Relaxed crystal structures

Pr4As3 (I-43d), relaxed in r2SCAN:
{"group": "I-43d", "cell": {"a": 9.099}, "sites": [["Pr", "16c", 0.0661, 0.0661, 0.0661], ["As", "12a", 0.375, 0, 0.25]]}

La4Ge3 (I-43d), relaxed in r2SCAN:
{"group": "I-43d", "cell": {"a": 9.393}, "sites": [["La", "16c", 0.0655, 0.0655, 0.0655], ["Ge", "12a", 0.375, 0, 0.25]]}

Th3Sb4 (I-43d), relaxed in r2SCAN:
{"group": "I-43d", "cell": {"a": 9.467}, "sites": [["Sb", "16c", 0.0789, 0.0789, 0.0789], ["Th", "12a", 0.375, 0, 0.25]]}

La4Si3 (I-43d), relaxed in r2SCAN:
{"group": "I-43d", "cell": {"a": 9.341}, "sites": [["La", "16c", 0.0665, 0.0665, 0.0665], ["Si", "12a", 0.375, 0, 0.25]]}

Y4Sb3 (I-43d), relaxed in r2SCAN:
{"group": "I-43d", "cell": {"a": 9.227}, "sites": [["Y", "16c", 0.072, 0.072, 0.072], ["Sb", "12a", 0.375, 0, 0.25]]}

Y4Sn3 (I-43d), relaxed in r2SCAN:
{"group": "I-43d", "cell": {"a": 9.301}, "sites": [["Y", "16c", 0.0699, 0.0699, 0.0699], ["Sn", "12a", 0.375, 0, 0.25]]}

Th3As4 (I-43d), relaxed in r2SCAN:
{"group": "I-43d", "cell": {"a": 8.904}, "sites": [["As", "16c", 0.0778, 0.0778, 0.0778], ["Th", "12a", 0.375, 0, 0.25]]}

La4Ga3 (I-43d), relaxed in r2SCAN:
{"group": "I-43d", "cell": {"a": 9.39}, "sites": [["La", "16c", 0.0743, 0.0743, 0.0743], ["Ga", "12a", 0.375, 0, 0.25]]}

La4Si3 (P-1), relaxed in r2SCAN:
{"group": "P-1", "cell": {"a": 5.997, "b": 8.246, "c": 8.899, "alpha": 105.62, "beta": 108.11, "gamma": 102.57}, "sites": [["La", "2i", 0.0525, 0.3477, 0.2561], ["La", "2i", 0.2201, 0.8758, 0.2744], ["La", "2i", 0.3019, 0.3417, 0.6374], ["La", "2i", 0.409, 0.1743, 0.0355], ["Si", "2i", 0.2123, 0.5013, 0.0032], ["Si", "2i", 0.2268, 0.9603, 0.6601], ["Si", "2i", 0.3554, 0.7088, 0.5622]]}

La4Si3 (C2/c), relaxed in r2SCAN:
{"group": "C2/c", "cell": {"a": 9.709, "b": 7.432, "c": 11.37, "beta": 101.47}, "sites": [["La", "8f", 0.0443, 0.237, 0.4716], ["La", "8f", 0.2051, 0.5723, 0.2762], ["Si", "8f", 0.241, 0.8998, 0.4535], ["Si", "4e", 0, 0.9103, 0.25]]}
